Relaxed structures: Fd-3m SrPd2(111) on Fd-3m YPt2(111)

1 cell of SrPd2(111) on 1 of YPt2(111), with [01-1] along [10-1]; the film is strained by −2.6% and −2.6% in the plane and +2.5% along its normal. The learned potential PET-MAD placed the film on the substrate, for up to three pairs of terminations. DFT then relaxed up to 6 Å on each side of the interface, with the rest of the substrate held and the rest of the film rigid, and the same atoms of each slab alone.

The interface (12 Pd, 12 Pt, 6 Sr and 6 Y atoms), relaxed in r2SCAN+rVV10:
36
Lattice="5.3971 0 0 -2.6986 4.674 0 0 0 40.32" pbc="T T F"
Pt 0.01 3.133 7.009
Y 2.689 1.531 7.571
Pt -0.207 1.568 9.249
Pt 1.435 3.705 9.26
Pt -1.24 4.058 9.255
Y 2.7 1.555 10.898
Pt 2.696 4.673 11.411
Y 0.001 3.113 11.956
Pt 1.349 0.779 13.592
Pt 4.048 0.779 13.592
Pt 2.698 3.116 13.592
Y 0.007 3.116 15.236
Pt 2.693 1.555 15.794
Y -0.004 0.01 16.3
Pt -1.279 2.244 17.953
Pt 1.397 2.469 17.96
Pt -0.137 4.665 17.968
Y 0.001 0.007 19.541
Pd -0.006 3.115 20.228
Sr 2.695 1.563 20.795
Pd -0.002 1.55 22.439
Pd -1.363 3.906 22.443
Pd 1.357 3.91 22.433
Sr 2.69 1.567 24.162
Pd 5.387 0.007 24.764
Sr -0.005 3.123 25.358
Pd 1.342 0.785 27.063
Pd 4.04 0.785 27.063
Pd 2.696 3.123 27.067
Sr -0.006 3.119 28.754
Pd 2.692 1.565 29.362
Sr 5.39 0.005 29.948
Pd -1.348 2.346 31.663
Pd 1.333 2.348 31.664
Pd -0.008 4.67 31.663
Sr 5.389 0.005 33.341

The strained slab of Fd-3m SrPd2(111) alone (12 Pd and 6 Sr atoms), relaxed in r2SCAN+rVV10:
18
Lattice="5.3971 0 0 -2.6986 4.674 0 0 0 26.88" pbc="T T F"
Pd 0.003 3.118 6.904
Sr 2.7 1.559 7.128
Pd -0.002 1.552 9.089
Pd -1.357 3.903 9.089
Pd 1.356 3.904 9.09
Sr 2.695 1.563 10.712
Pd -0.002 0.004 11.384
Sr 0 3.119 11.941
Pd 1.35 0.782 13.67
Pd 4.048 0.782 13.67
Pd 2.704 3.12 13.674
Sr 0.002 3.116 15.361
Pd 2.7 1.562 15.969
Sr 0.001 0.002 16.555
Pd -1.341 2.343 18.27
Pd 1.341 2.344 18.271
Pd 0 4.667 18.27
Sr 0 0.002 19.948

The interface (12 Pd, 12 Pt, 6 Sr and 6 Y atoms), relaxed in r2SCAN+rVV10:
36
Lattice="5.3971 0 0 -2.6986 4.674 0 0 0 40.32" pbc="T T F"
Y 0.006 0 6.915
Pt -0.008 3.107 7.266
Y 2.701 1.556 8.052
Pt -1.351 3.888 9.546
Pt 1.34 3.899 9.547
Pt 0.004 1.564 9.552
Y 2.7 1.56 11.282
Pt 0 0 11.746
Y 0 3.116 12.297
Pt 4.037 0.741 13.948
Pt 1.334 0.793 13.941
Pt 2.731 3.11 13.932
Y 0.002 3.108 15.588
Pt 2.693 1.56 16.115
Y 2.693 4.672 16.842
Pt -1.336 2.337 18.238
Pt 1.335 2.344 18.247
Pt -0.004 4.654 18.236
Pd -0.015 3.118 20.438
Sr 2.691 4.672 20.471
Pd 2.698 0.001 22.603
Pd 1.358 2.321 22.593
Pd 4.038 2.32 22.601
Sr 2.698 4.662 24.153
Pd 2.694 1.549 24.89
Sr -0.003 3.105 25.421
Pd 1.346 0.768 27.162
Pd 4.042 0.771 27.158
Pd 2.693 3.108 27.158
Sr -0.008 3.105 28.849
Pd 2.694 4.666 29.457
Sr 2.692 1.549 30.043
Pd -0.006 1.56 31.759
Pd -1.349 3.882 31.758
Pd 1.334 3.883 31.758
Sr 2.691 1.55 33.436

The interface (12 Pd, 12 Pt, 6 Sr and 6 Y atoms), relaxed in r2SCAN+rVV10:
36
Lattice="5.3971 0 0 -2.6986 4.674 0 0 0 40.32" pbc="T T F"
Pt 4.025 2.327 7.149
Pt 2.698 0.035 7.156
Pt 1.375 2.329 7.151
Y 0.002 0.003 8.261
Pt -0.001 3.114 9.276
Y 2.7 1.558 9.729
Pt 0 1.558 11.429
Pt -1.349 3.895 11.429
Pt 1.349 3.895 11.429
Y 2.699 1.558 13.082
Pt 2.701 4.623 13.616
Y -0.01 3.135 14.067
Pt 4.039 0.893 15.741
Pt 1.332 0.887 15.761
Pt 2.681 3.231 15.942
Y 0 3.231 17.258
Pt 2.702 1.495 18.041
Y 0.001 0.168 18.675
Pd 0.003 3.78 19.962
Sr 2.698 2.058 20.823
Pd 0 2.087 22.29
Pd -1.356 4.424 22.335
Pd 1.358 4.427 22.338
Sr 2.699 2.093 24.075
Pd 0.003 0.537 24.638
Sr 0.005 3.646 25.213
Pd 1.354 1.316 26.936
Pd 4.052 1.316 26.937
Pd 2.708 3.654 26.941
Sr 0.006 3.65 28.628
Pd 2.704 2.096 29.236
Sr 0.005 0.536 29.822
Pd 2.702 0.527 31.537
Pd -1.336 2.877 31.537
Pd 1.345 2.879 31.538
Sr 0.004 0.536 33.215
